Relaxed structures: Ba2MgF6

Shear strain was applied to Ba2MgF6 between [001] and [100]. The strain is the decrease of the right angle between them, in hundredths of a radian. Indices refer to the conventional cell of the ordered crystal (I4/mmm). Only the atoms relaxed in the strained cells.

Ba2MgF6 (I4/mmm), relaxed in PBEsol (VASP):
{"group": "I4/mmm", "cell": {"a": 4.009, "c": 16.284}, "sites": [["Ba", "4e", 0, 0, 0.3488], ["F", "4c", 0, 0.5, 0], ["F", "4d", 0, 0.5, 0.25], ["F", "4e", 0, 0, 0.1186], ["Mg", "2a", 0, 0, 0]]}

Ba2MgF6 (I4/mmm), +0.75% shear strain between [001] and [100], relaxed in HSE06 (VASP):
{"group": "C2/m", "cell": {"a": 16.993, "b": 4.042, "c": 4.042, "beta": 103.33}, "sites": [["Ba", "4i", 0.1517, 0.5, 0.6537], ["F", "2b", 0, 0.5, 0], ["F", "2c", 0, 0, 0.5], ["F", "4i", 0.1166, 0, 0.1153], ["F", "4i", 0.25, 0.5, 0.2501], ["Mg", "2a", 0, 0, 0]]}

Ba2MgF6 (I4/mmm), +0.75% shear strain between [001] and [100], relaxed in PBEsol (VASP):
{"group": "C2/m", "cell": {"a": 16.741, "b": 4.009, "c": 4.009, "beta": 103.42}, "sites": [["Ba", "4i", 0.1512, 0.5, 0.653], ["F", "2b", 0, 0.5, 0], ["F", "2c", 0, 0, 0.5], ["F", "4i", 0.1186, 0, 0.1172], ["F", "4i", 0.25, 0.5, 0.2501], ["Mg", "2a", 0, 0, 0]]}

Ba2MgF6 (I4/mmm), +0.75% shear strain between [001] and [100], relaxed in r2SCAN (VASP):
{"group": "C2/m", "cell": {"a": 16.825, "b": 4.023, "c": 4.023, "beta": 103.4}, "sites": [["Ba", "4i", 0.1503, 0.5, 0.6518], ["F", "2b", 0, 0.5, 0], ["F", "2c", 0, 0, 0.5], ["F", "4i", 0.1173, 0, 0.1161], ["F", "4i", 0.25, 0.5, 0.2499], ["Mg", "2a", 0, 0, 0]]}

Ba2MgF6 (I4/mmm), +1.5% shear strain between [001] and [100], relaxed in HSE06 (VASP):
{"group": "C2/m", "cell": {"a": 16.964, "b": 4.042, "c": 4.042, "beta": 102.92}, "sites": [["Ba", "4i", 0.1517, 0.5, 0.6556], ["F", "2b", 0, 0.5, 0], ["F", "2c", 0, 0, 0.5], ["F", "4i", 0.1166, 0, 0.1136], ["F", "4i", 0.25, 0.5, 0.2502], ["Mg", "2a", 0, 0, 0]]}

Ba2MgF6 (I4/mmm), +1.5% shear strain between [001] and [100], relaxed in PBEsol (VASP):
{"group": "C2/m", "cell": {"a": 16.712, "b": 4.009, "c": 4.009, "beta": 103.02}, "sites": [["Ba", "4i", 0.1512, 0.5, 0.6548], ["F", "2b", 0, 0.5, 0], ["F", "2c", 0, 0, 0.5], ["F", "4i", 0.1186, 0, 0.1158], ["F", "4i", 0.25, 0.5, 0.2501], ["Mg", "2a", 0, 0, 0]]}

Ba2MgF6 (I4/mmm), +1.5% shear strain between [001] and [100], relaxed in r2SCAN (VASP):
{"group": "C2/m", "cell": {"a": 16.796, "b": 4.023, "c": 4.023, "beta": 103.0}, "sites": [["Ba", "4i", 0.1503, 0.5, 0.6532], ["F", "2b", 0, 0.5, 0], ["F", "2c", 0, 0, 0.5], ["F", "4i", 0.1173, 0, 0.1149], ["F", "4i", 0.25, 0.5, 0.2498], ["Mg", "2a", 0, 0, 0]]}

Ba2MgF6 (I4/mmm), +2.25% shear strain between [001] and [100], relaxed in HSE06 (VASP):
{"group": "C2/m", "cell": {"a": 16.935, "b": 4.042, "c": 4.042, "beta": 102.52}, "sites": [["Ba", "4i", 0.1517, 0.5, 0.6574], ["F", "2b", 0, 0.5, 0], ["F", "2c", 0, 0, 0.5], ["F", "4i", 0.1166, 0, 0.112], ["F", "4i", 0.25, 0.5, 0.2503], ["Mg", "2a", 0, 0, 0]]}

Ba2MgF6 (I4/mmm), +2.25% shear strain between [001] and [100], relaxed in PBEsol (VASP):
{"group": "C2/m", "cell": {"a": 16.683, "b": 4.009, "c": 4.009, "beta": 102.61}, "sites": [["Ba", "4i", 0.1512, 0.5, 0.6565], ["F", "2b", 0, 0.5, 0], ["F", "2c", 0, 0, 0.5], ["F", "4i", 0.1186, 0, 0.1143], ["F", "4i", 0.25, 0.5, 0.2502], ["Mg", "2a", 0, 0, 0]]}

Ba2MgF6 (I4/mmm), +2.25% shear strain between [001] and [100], relaxed in r2SCAN (VASP):
{"group": "C2/m", "cell": {"a": 16.767, "b": 4.023, "c": 4.023, "beta": 102.59}, "sites": [["Ba", "4i", 0.1503, 0.5, 0.6546], ["F", "2b", 0, 0.5, 0], ["F", "2c", 0, 0, 0.5], ["F", "4i", 0.1173, 0, 0.1138], ["F", "4i", 0.25, 0.5, 0.2497], ["Mg", "2a", 0, 0, 0]]}
